Relaxed structures from a DFT study of SiCl2 adsorbed on bare NiSi(010), in the setting Pnma, whose b is the shortest axis

They can include metastable forms and reference structures, such as a clean host or a free molecule. Learned potentials proposed many of the starting structures, and made any amorphous part.

A slab (Cl2Ni40Si41), relaxed in r2SCAN+rVV10 with the first 32 atoms held:
83
Lattice="10.1792 0 0 0 11.0949 0 0 0 28" pbc="T T F"
Si 4.181 0.468 5
Si 9.271 0.468 5
Si 1.636 2.305 5
Si 6.726 2.305 5
Ni 5.048 3.819 5
Ni 10.138 3.819 5
Ni 2.503 4.502 5
Ni 7.593 4.502 5
Si 4.181 6.016 5
Si 9.271 6.016 5
Si 1.636 7.853 5
Si 6.726 7.853 5
Ni 5.048 9.367 5
Ni 10.138 9.367 5
Ni 2.503 10.049 5
Ni 7.593 10.049 5
Ni 2.586 1.046 6.674
Ni 7.676 1.046 6.674
Ni 0.041 1.728 6.674
Ni 5.131 1.728 6.674
Si 3.453 3.242 6.674
Si 8.543 3.242 6.674
Si 0.908 5.079 6.674
Si 5.998 5.079 6.674
Ni 2.586 6.593 6.674
Ni 7.676 6.593 6.674
Ni 0.041 7.276 6.674
Ni 5.131 7.276 6.674
Si 3.453 8.79 6.674
Si 8.543 8.79 6.674
Si 0.908 10.627 6.674
Si 5.998 10.627 6.674
Si 4.168 5.875 8.209
Si 9.287 5.875 8.199
Si 1.624 7.987 8.238
Si 6.729 8.005 8.22
Ni 10.138 3.752 8.321
Ni 7.548 4.46 8.277
Si 4.178 0.546 8.431
Si 9.276 0.523 8.386
Si 1.657 2.225 8.396
Si 6.701 2.254 8.367
Ni 5.023 3.74 8.373
Ni 2.483 4.406 8.366
Ni 10.096 9.445 8.41
Ni 5.033 9.463 8.408
Ni 2.479 10.129 8.393
Ni 7.584 10.128 8.361
Ni 7.683 6.597 9.64
Ni 2.567 6.573 9.702
Ni 0.025 7.225 9.708
Ni 5.13 7.24 9.678
Si 6.002 5.128 9.928
Si 3.412 8.691 9.931
Ni 7.701 1.153 10.048
Ni 0.027 1.784 10.043
Si 8.519 3.381 10.027
Si 0.857 5.078 9.96
Si 8.461 8.722 10.007
Ni 2.534 1.063 10.246
Ni 5.157 1.647 10.239
Si 3.522 3.253 10.15
Si 0.777 10.657 10.215
Si 6.28 10.484 10.275
Ni 2.481 4.785 11.499
Ni 5.044 8.959 11.479
Ni 10.104 8.969 11.516
Si 4.176 11.069 11.462
Ni 10.023 3.908 11.641
Ni 5.059 4.055 11.592
Ni 7.574 4.912 11.552
Si 9.45 6.226 11.619
Si 4.261 6.254 11.577
Si 6.721 7.284 11.608
Si 1.705 7.513 11.594
Ni 2.38 9.764 11.551
Si 1.651 2.629 11.693
Si 6.827 2.626 11.729
Ni 7.56 9.4 11.911
Si 9.022 1.712 12.062
Si 9.452 10.617 12.9
Cl 7.556 10.334 14.005
Cl 0.66 10.67 14.462

A slab (Cl2Ni40Si41), relaxed in r2SCAN+rVV10 with the first 32 atoms held:
83
Lattice="10.1792 0 0 0 11.0949 0 0 0 28" pbc="T T F"
Si 4.181 0.468 5
Si 9.271 0.468 5
Si 1.636 2.305 5
Si 6.726 2.305 5
Ni 5.048 3.819 5
Ni 10.138 3.819 5
Ni 2.503 4.502 5
Ni 7.593 4.502 5
Si 4.181 6.016 5
Si 9.271 6.016 5
Si 1.636 7.853 5
Si 6.726 7.853 5
Ni 5.048 9.367 5
Ni 10.138 9.367 5
Ni 2.503 10.049 5
Ni 7.593 10.049 5
Ni 2.586 1.046 6.674
Ni 7.676 1.046 6.674
Ni 0.041 1.728 6.674
Ni 5.131 1.728 6.674
Si 3.453 3.242 6.674
Si 8.543 3.242 6.674
Si 0.908 5.079 6.674
Si 5.998 5.079 6.674
Ni 2.586 6.593 6.674
Ni 7.676 6.593 6.674
Ni 0.041 7.276 6.674
Ni 5.131 7.276 6.674
Si 3.453 8.79 6.674
Si 8.543 8.79 6.674
Si 0.908 10.627 6.674
Si 5.998 10.627 6.674
Si 4.179 5.881 8.231
Si 9.274 5.886 8.225
Si 1.642 7.982 8.216
Si 6.715 7.99 8.228
Ni 10.129 3.747 8.348
Ni 10.102 9.426 8.308
Si 4.177 0.549 8.403
Si 9.246 0.537 8.387
Si 1.639 2.232 8.397
Si 6.725 2.22 8.424
Ni 5.03 3.735 8.375
Ni 2.478 4.412 8.384
Ni 7.569 4.423 8.36
Ni 5.02 9.462 8.389
Ni 2.49 10.128 8.376
Ni 7.572 10.127 8.388
Ni 2.583 6.608 9.719
Ni 7.677 6.618 9.7
Ni 0.057 7.261 9.693
Ni 5.122 7.263 9.717
Si 0.873 5.15 9.939
Si 5.965 5.157 9.927
Si 8.557 8.738 9.947
Si 3.412 8.744 9.955
Ni 0.045 1.691 10.104
Si 8.641 3.312 10.138
Si 0.876 10.554 10.072
Ni 2.566 1.067 10.172
Ni 5.1 1.689 10.187
Si 3.423 3.237 10.183
Si 6.034 10.61 10.173
Ni 7.678 1.109 10.252
Ni 2.448 4.797 11.511
Ni 7.581 4.868 11.488
Ni 5.026 9.046 11.489
Si 6.709 2.745 11.557
Ni 4.962 4.111 11.574
Ni 10.07 4.184 11.634
Si 4.215 6.317 11.601
Si 9.326 6.421 11.625
Si 1.81 7.643 11.605
Si 6.828 7.594 11.592
Ni 10.128 8.967 11.567
Ni 7.585 9.801 11.595
Ni 2.395 9.922 11.641
Si 9.334 0.145 11.741
Si 4.211 0.124 11.789
Si 1.539 2.625 11.79
Si 1.266 0.5 12.839
Cl 4.71 0.947 13.647
Cl 1.353 0.286 14.898

A slab (Cl2Ni40Si41), relaxed in rev-vdW-DF2 with the first 32 atoms held:
83
Lattice="10.2708 0 0 0 11.1947 0 0 0 28.252" pbc="T T F"
Si 4.219 0.472 5.045
Si 9.354 0.472 5.045
Si 1.651 2.326 5.045
Si 6.787 2.326 5.045
Ni 5.093 3.853 5.045
Ni 10.229 3.853 5.045
Ni 2.526 4.543 5.045
Ni 7.661 4.543 5.045
Si 4.219 6.07 5.045
Si 9.354 6.07 5.045
Si 1.651 7.924 5.045
Si 6.787 7.924 5.045
Ni 5.093 9.451 5.045
Ni 10.229 9.451 5.045
Ni 2.526 10.139 5.045
Ni 7.661 10.139 5.045
Ni 2.609 1.055 6.734
Ni 7.745 1.055 6.734
Ni 0.041 1.744 6.734
Ni 5.177 1.744 6.734
Si 3.484 3.271 6.734
Si 8.62 3.271 6.734
Si 0.916 5.125 6.734
Si 6.052 5.125 6.734
Ni 2.609 6.652 6.734
Ni 7.745 6.652 6.734
Ni 0.041 7.341 6.734
Ni 5.177 7.341 6.734
Si 3.484 8.869 6.734
Si 8.62 8.869 6.734
Si 0.916 10.723 6.734
Si 6.052 10.723 6.734
Si 4.214 5.992 8.347
Si 9.327 5.998 8.337
Si 1.639 8.012 8.334
Si 4.202 0.51 8.436
Si 1.62 2.28 8.442
Si 6.771 2.288 8.444
Ni 5.076 3.81 8.434
Ni 10.213 3.808 8.424
Ni 2.505 4.491 8.427
Ni 7.639 4.499 8.415
Si 6.764 7.996 8.355
Ni 10.209 9.505 8.421
Ni 2.511 10.181 8.402
Ni 7.654 10.19 8.408
Si 9.356 0.529 8.471
Ni 5.063 9.505 8.454
Ni 2.603 6.675 9.885
Ni 7.742 6.677 9.942
Ni 0.028 7.33 9.891
Ni 5.155 7.333 9.938
Si 0.898 5.175 10.028
Si 8.599 8.836 10.031
Ni 2.606 1.065 10.138
Si 6.053 5.171 10.051
Si 3.428 8.85 10.092
Ni 7.744 1.091 10.193
Ni 5.16 1.721 10.174
Si 3.465 3.271 10.186
Si 8.675 3.287 10.164
Si 0.998 10.656 10.194
Si 6.086 10.726 10.161
Ni 0.059 1.69 10.273
Ni 5.039 3.996 11.639
Ni 7.663 4.71 11.606
Ni 2.472 4.763 11.6
Ni 10.179 9.236 11.605
Ni 5.068 9.308 11.583
Si 9.338 0.197 11.717
Si 6.774 2.582 11.706
Ni 10.199 4.031 11.671
Si 4.269 6.17 11.714
Si 9.427 6.211 11.736
Si 1.644 7.692 11.714
Si 6.81 7.814 11.722
Ni 7.606 9.981 11.666
Si 4.222 0.246 11.76
Si 1.662 2.567 11.832
Ni 2.449 9.895 11.82
Si 2.993 1.376 13.387
Cl 1.901 10.816 14.031
Cl 3.626 2.345 15.107

A slab (Cl2Ni40Si41), relaxed in vdW-DF2 with the first 32 atoms held:
83
Lattice="10.5823 0 0 0 11.5342 0 0 0 29.1088" pbc="T T F"
Si 4.347 0.486 5.198
Si 9.638 0.486 5.198
Si 1.701 2.396 5.198
Si 6.992 2.396 5.198
Ni 5.248 3.97 5.198
Ni 10.54 3.97 5.198
Ni 2.602 4.68 5.198
Ni 7.894 4.68 5.198
Si 4.347 6.254 5.198
Si 9.638 6.254 5.198
Si 1.701 8.164 5.198
Si 6.992 8.164 5.198
Ni 5.248 9.738 5.198
Ni 10.54 9.738 5.198
Ni 2.602 10.447 5.198
Ni 7.894 10.447 5.198
Ni 2.688 1.087 6.938
Ni 7.98 1.087 6.938
Ni 0.043 1.796 6.938
Ni 5.334 1.796 6.938
Si 3.59 3.37 6.938
Si 8.881 3.37 6.938
Si 0.944 5.28 6.938
Si 6.236 5.28 6.938
Ni 2.688 6.854 6.938
Ni 7.98 6.854 6.938
Ni 0.043 7.564 6.938
Ni 5.334 7.564 6.938
Si 3.59 9.138 6.938
Si 8.881 9.138 6.938
Si 0.944 11.048 6.938
Si 6.236 11.048 6.938
Si 4.318 6.21 8.632
Si 9.588 6.222 8.621
Si 1.663 8.213 8.617
Si 6.962 8.205 8.635
Ni 2.605 10.433 8.644
Ni 7.906 10.442 8.644
Si 4.321 0.478 8.655
Si 9.628 0.495 8.679
Si 1.66 2.402 8.651
Si 6.956 2.409 8.653
Ni 5.251 3.987 8.675
Ni 10.541 3.982 8.661
Ni 2.604 4.63 8.689
Ni 7.893 4.641 8.656
Ni 5.253 9.788 8.696
Ni 10.534 9.784 8.662
Si 0.918 5.358 10.343
Ni 2.648 6.904 10.298
Ni 5.307 7.526 10.34
Ni 10.571 7.531 10.305
Ni 2.668 1.108 10.357
Ni 7.972 1.149 10.388
Ni 5.311 1.74 10.429
Si 3.588 3.283 10.435
Si 8.933 3.33 10.404
Si 6.268 5.34 10.375
Ni 7.948 6.92 10.356
Si 3.584 9.073 10.355
Si 8.876 9.103 10.362
Si 0.982 11.076 10.408
Si 6.281 11.11 10.409
Ni 0.038 1.726 10.502
Ni 2.557 4.739 11.816
Ni 5.231 4.025 11.891
Ni 10.525 4.054 11.924
Ni 7.902 4.694 11.894
Ni 5.206 9.749 11.857
Ni 10.503 9.715 11.885
Ni 2.552 10.313 11.927
Ni 7.861 10.395 11.932
Si 6.99 2.563 12.043
Si 4.331 6.165 12.018
Si 1.635 8.174 12.046
Si 4.29 0.342 12.106
Si 9.605 0.322 12.101
Si 1.708 2.578 12.145
Si 9.648 6.196 12.079
Si 6.955 8.261 12.064
Si 3.066 1.491 13.798
Cl 1.997 0.019 14.902
Cl 3.974 2.767 15.212

A slab (Cl2Ni40Si41), relaxed in rev-vdW-DF2 with the first 32 atoms held:
83
Lattice="10.2708 0 0 0 11.1947 0 0 0 28.252" pbc="T T F"
Si 4.219 0.472 5.045
Si 9.354 0.472 5.045
Si 1.651 2.326 5.045
Si 6.787 2.326 5.045
Ni 5.093 3.853 5.045
Ni 10.229 3.853 5.045
Ni 2.526 4.543 5.045
Ni 7.661 4.543 5.045
Si 4.219 6.07 5.045
Si 9.354 6.07 5.045
Si 1.651 7.924 5.045
Si 6.787 7.924 5.045
Ni 5.093 9.451 5.045
Ni 10.229 9.451 5.045
Ni 2.526 10.139 5.045
Ni 7.661 10.139 5.045
Ni 2.609 1.055 6.734
Ni 7.745 1.055 6.734
Ni 0.041 1.744 6.734
Ni 5.177 1.744 6.734
Si 3.484 3.271 6.734
Si 8.62 3.271 6.734
Si 0.916 5.125 6.734
Si 6.052 5.125 6.734
Ni 2.609 6.652 6.734
Ni 7.745 6.652 6.734
Ni 0.041 7.341 6.734
Ni 5.177 7.341 6.734
Si 3.484 8.869 6.734
Si 8.62 8.869 6.734
Si 0.916 10.723 6.734
Si 6.052 10.723 6.734
Si 4.208 0.502 8.436
Si 9.323 0.498 8.422
Si 1.643 2.305 8.429
Si 6.763 2.305 8.434
Ni 5.074 3.824 8.428
Ni 10.218 3.837 8.405
Ni 2.509 4.498 8.446
Ni 7.644 4.531 8.407
Si 4.209 6.022 8.376
Si 9.342 6.053 8.389
Si 1.619 7.96 8.361
Si 6.766 7.966 8.386
Ni 5.077 9.487 8.448
Ni 10.203 9.469 8.39
Ni 2.518 10.166 8.422
Ni 7.648 10.162 8.438
Ni 2.587 6.64 9.964
Ni 7.745 6.69 10.011
Ni 0.051 7.345 10.047
Ni 5.164 7.314 10.021
Ni 0.046 1.729 10.109
Si 8.663 3.301 10.109
Si 0.883 5.153 10.067
Si 6.047 5.165 10.069
Si 3.454 8.814 10.055
Si 8.675 8.883 10.117
Si 0.911 10.729 10.066
Ni 2.615 1.076 10.158
Ni 7.734 1.104 10.165
Ni 5.161 1.708 10.184
Si 3.477 3.238 10.177
Si 6.077 10.738 10.151
Ni 2.44 4.588 11.622
Ni 7.644 4.657 11.613
Ni 5.051 9.352 11.57
Si 6.791 2.566 11.683
Ni 5.032 3.975 11.651
Ni 10.156 3.976 11.663
Si 4.16 6.103 11.725
Si 1.731 7.887 11.723
Si 6.82 7.931 11.719
Ni 0.017 9.452 11.705
Ni 2.465 10.083 11.687
Ni 7.645 10.086 11.662
Si 4.233 0.279 11.848
Si 9.329 0.4 11.79
Si 9.371 6.138 11.77
Si 1.535 2.429 11.867
Si 1.203 0.301 12.973
Cl 4.601 1.162 13.739
Cl 1.183 0.101 15.042

A slab (Cl2Ni40Si41), relaxed in vdW-DF2 with the first 32 atoms held:
83
Lattice="10.5823 0 0 0 11.5342 0 0 0 29.1088" pbc="T T F"
Si 4.347 0.486 5.198
Si 9.638 0.486 5.198
Si 1.701 2.396 5.198
Si 6.992 2.396 5.198
Ni 5.248 3.97 5.198
Ni 10.54 3.97 5.198
Ni 2.602 4.68 5.198
Ni 7.894 4.68 5.198
Si 4.347 6.254 5.198
Si 9.638 6.254 5.198
Si 1.701 8.164 5.198
Si 6.992 8.164 5.198
Ni 5.248 9.738 5.198
Ni 10.54 9.738 5.198
Ni 2.602 10.447 5.198
Ni 7.894 10.447 5.198
Ni 2.688 1.087 6.938
Ni 7.98 1.087 6.938
Ni 0.043 1.796 6.938
Ni 5.334 1.796 6.938
Si 3.59 3.37 6.938
Si 8.881 3.37 6.938
Si 0.944 5.28 6.938
Si 6.236 5.28 6.938
Ni 2.688 6.854 6.938
Ni 7.98 6.854 6.938
Ni 0.043 7.564 6.938
Ni 5.334 7.564 6.938
Si 3.59 9.138 6.938
Si 8.881 9.138 6.938
Si 0.944 11.048 6.938
Si 6.236 11.048 6.938
Si 9.601 0.473 8.643
Si 1.68 2.415 8.648
Si 4.317 6.219 8.64
Si 9.605 6.239 8.642
Si 1.66 8.193 8.619
Si 6.944 8.201 8.637
Ni 10.532 9.765 8.633
Si 4.323 0.484 8.662
Si 6.955 2.409 8.653
Ni 5.252 3.988 8.668
Ni 10.544 3.994 8.656
Ni 2.607 4.628 8.703
Ni 7.894 4.654 8.654
Ni 5.247 9.793 8.709
Ni 2.615 10.43 8.67
Ni 7.899 10.429 8.681
Ni 2.645 6.874 10.321
Ni 7.949 6.927 10.342
Si 0.957 11.098 10.315
Ni 2.68 1.142 10.387
Ni 7.96 1.165 10.407
Ni 0.031 1.747 10.367
Si 3.611 3.291 10.439
Si 8.931 3.347 10.375
Si 0.928 5.342 10.37
Si 6.244 5.355 10.368
Ni 0.027 7.538 10.369
Ni 5.283 7.514 10.369
Si 3.549 9.073 10.391
Si 8.947 9.12 10.418
Si 6.289 11.104 10.422
Ni 5.31 1.724 10.455
Ni 5.219 9.71 11.831
Ni 5.217 4.052 11.903
Ni 10.477 4.068 11.918
Ni 2.524 4.622 11.897
Ni 7.894 4.721 11.876
Ni 7.906 10.419 11.932
Si 6.995 2.618 12.011
Si 6.987 8.275 12.05
Ni 0.012 9.813 11.962
Ni 2.518 10.454 12.011
Si 9.592 0.428 12.133
Si 4.256 6.152 12.057
Si 9.62 6.224 12.094
Si 1.724 8.239 12.053
Si 4.358 0.285 12.175
Si 1.541 2.478 12.181
Si 1.177 0.355 13.324
Cl 4.715 1.137 14.12
Cl 1.13 0.18 15.426
